Relaxed crystal structures

Li3BiTe (P4/nmm), relaxed in r2SCAN+rVV10:
{"group": "P4/nmm", "origin": 2, "cell": {"a": 4.558, "c": 11.258}, "sites": [["Li", "2a", 0.75, 0.25, 0], ["Li", "4f", 0.75, 0.25, 0.2943], ["Te", "2c", 0.25, 0.25, 0.1445], ["Bi", "2c", 0.25, 0.25, 0.5192]]}

Li3BiTe (I4/mmm), relaxed in r2SCAN+rVV10:
{"group": "I4/mmm", "cell": {"a": 4.578, "c": 22.632}, "sites": [["Bi", "2a", 0, 0, 0], ["Bi", "2b", 0, 0, 0.5], ["Te", "4e", 0, 0, 0.1781], ["Li", "8g", 0, 0.5, 0.1004], ["Li", "4d", 0, 0.5, 0.25]]}

Li10Bi4Te3 (P4/mmm), relaxed in r2SCAN+rVV10:
{"group": "P4/mmm", "cell": {"a": 4.61, "c": 18.798}, "sites": [["Te", "1a", 0, 0, 0], ["Li", "4i", 0, 0.5, 0.0855], ["Te", "2h", 0.5, 0.5, 0.1717], ["Li", "4i", 0, 0.5, 0.2631], ["Bi", "2g", 0, 0, 0.3783], ["Bi", "2h", 0.5, 0.5, 0.3886], ["Li", "2e", 0, 0.5, 0.5]]}

Li3Bi2Te (P4/nmm), relaxed in r2SCAN+rVV10:
{"group": "P4/nmm", "origin": 2, "cell": {"a": 4.596, "c": 14.494}, "sites": [["Li", "2a", 0.75, 0.25, 0], ["Li", "4f", 0.75, 0.25, 0.229], ["Te", "2c", 0.25, 0.25, 0.1115], ["Bi", "2c", 0.25, 0.25, 0.3949], ["Bi", "2c", 0.25, 0.25, 0.6218]]}

Y2BiTe2 (P4/nmm), relaxed in r2SCAN+rVV10:
{"group": "P4/nmm", "origin": 2, "cell": {"a": 4.334, "c": 15.876}, "sites": [["Bi", "2a", 0.75, 0.25, 0], ["Y", "2c", 0.25, 0.25, 0.1585], ["Te", "2c", 0.25, 0.25, 0.7804], ["Te", "2c", 0.25, 0.25, 0.3891], ["Y", "2c", 0.25, 0.25, 0.5843]]}

Y4Bi3Te3 (P4mm), relaxed in r2SCAN+rVV10:
{"group": "P4mm", "cell": {"a": 4.384, "c": 15.789}, "sites": [["Bi", "2c", 0.5, 0, 0], ["Y", "1a", 0, 0, 0.1583], ["Te", "1a", 0, 0, 0.3935], ["Y", "1a", 0, 0, 0.5939], ["Te", "1a", 0, 0, 0.7859], ["Te", "1b", 0.5, 0.5, 0.2184], ["Y", "1b", 0.5, 0.5, 0.4126], ["Bi", "1b", 0.5, 0.5, 0.6098], ["Y", "1b", 0.5, 0.5, 0.8381]]}

Y3Bi2Te3 (P4/nmm), relaxed in r2SCAN+rVV10:
{"group": "P4/nmm", "origin": 2, "cell": {"a": 4.355, "c": 25.2}, "sites": [["Bi", "4f", 0.75, 0.25, 0.1838], ["Y", "2c", 0.25, 0.25, 0.9201], ["Te", "2c", 0.25, 0.25, 0.0461], ["Y", "2c", 0.25, 0.25, 0.2831], ["Te", "2c", 0.25, 0.25, 0.6774], ["Te", "2c", 0.25, 0.25, 0.4321], ["Y", "2c", 0.25, 0.25, 0.5551]]}

Y5Bi4Te5 (I4/mmm), relaxed in r2SCAN+rVV10:
{"group": "I4/mmm", "cell": {"a": 4.368, "c": 44.482}, "sites": [["Y", "2a", 0, 0, 0], ["Te", "2b", 0, 0, 0.5], ["Te", "4e", 0, 0, 0.0682], ["Y", "4e", 0, 0, 0.4102], ["Bi", "8g", 0, 0.5, 0.1461], ["Y", "4e", 0, 0, 0.2048], ["Te", "4e", 0, 0, 0.2761]]}

Y2Bi2Te (P4/nmm), relaxed in r2SCAN:
{"group": "P4/nmm", "origin": 2, "cell": {"a": 4.423, "c": 15.774}, "sites": [["Bi", "2a", 0.75, 0.25, 0], ["Y", "2c", 0.25, 0.25, 0.1672], ["Te", "2c", 0.25, 0.25, 0.7847], ["Bi", "2c", 0.25, 0.25, 0.389], ["Y", "2c", 0.25, 0.25, 0.5915]]}

La3Bi2Te3 (P4/nmm), relaxed in PBEsol:
{"group": "P4/nmm", "origin": 2, "cell": {"a": 4.473, "c": 25.601}, "sites": [["Bi", "4f", 0.75, 0.25, 0.1852], ["La", "2c", 0.25, 0.25, 0.9208], ["Te", "2c", 0.25, 0.25, 0.0488], ["La", "2c", 0.25, 0.25, 0.2886], ["Te", "2c", 0.25, 0.25, 0.6806], ["Te", "2c", 0.25, 0.25, 0.4287], ["La", "2c", 0.25, 0.25, 0.5571]]}

La3Bi2Te3 (P4/nmm), relaxed in r2SCAN+rVV10:
{"group": "P4/nmm", "origin": 2, "cell": {"a": 4.515, "c": 26.051}, "sites": [["Bi", "4f", 0.75, 0.25, 0.1845], ["La", "2c", 0.25, 0.25, 0.9208], ["Te", "2c", 0.25, 0.25, 0.0481], ["La", "2c", 0.25, 0.25, 0.2859], ["Te", "2c", 0.25, 0.25, 0.6802], ["Te", "2c", 0.25, 0.25, 0.4304], ["La", "2c", 0.25, 0.25, 0.5579]]}

La3Bi2Te3 (P63/mcm), relaxed in r2SCAN+rVV10:
{"group": "P6_3/mcm", "cell": {"a": 9.832, "c": 6.314}, "sites": [["La", "6g", 0.6301, 0, 0.25], ["Te", "6g", 0.2756, 0, 0.25], ["Bi", "4d", "1/3", "2/3", 0]]}

La3Bi2Te3 (I4/mmm), relaxed in r2SCAN+rVV10:
{"group": "I4/mmm", "cell": {"a": 4.528, "c": 26.582}, "sites": [["La", "2a", 0, 0, 0], ["La", "4e", 0, 0, 0.3487], ["Bi", "4d", 0, 0.5, 0.25], ["Te", "2b", 0, 0, 0.5], ["Te", "4e", 0, 0, 0.1193]]}
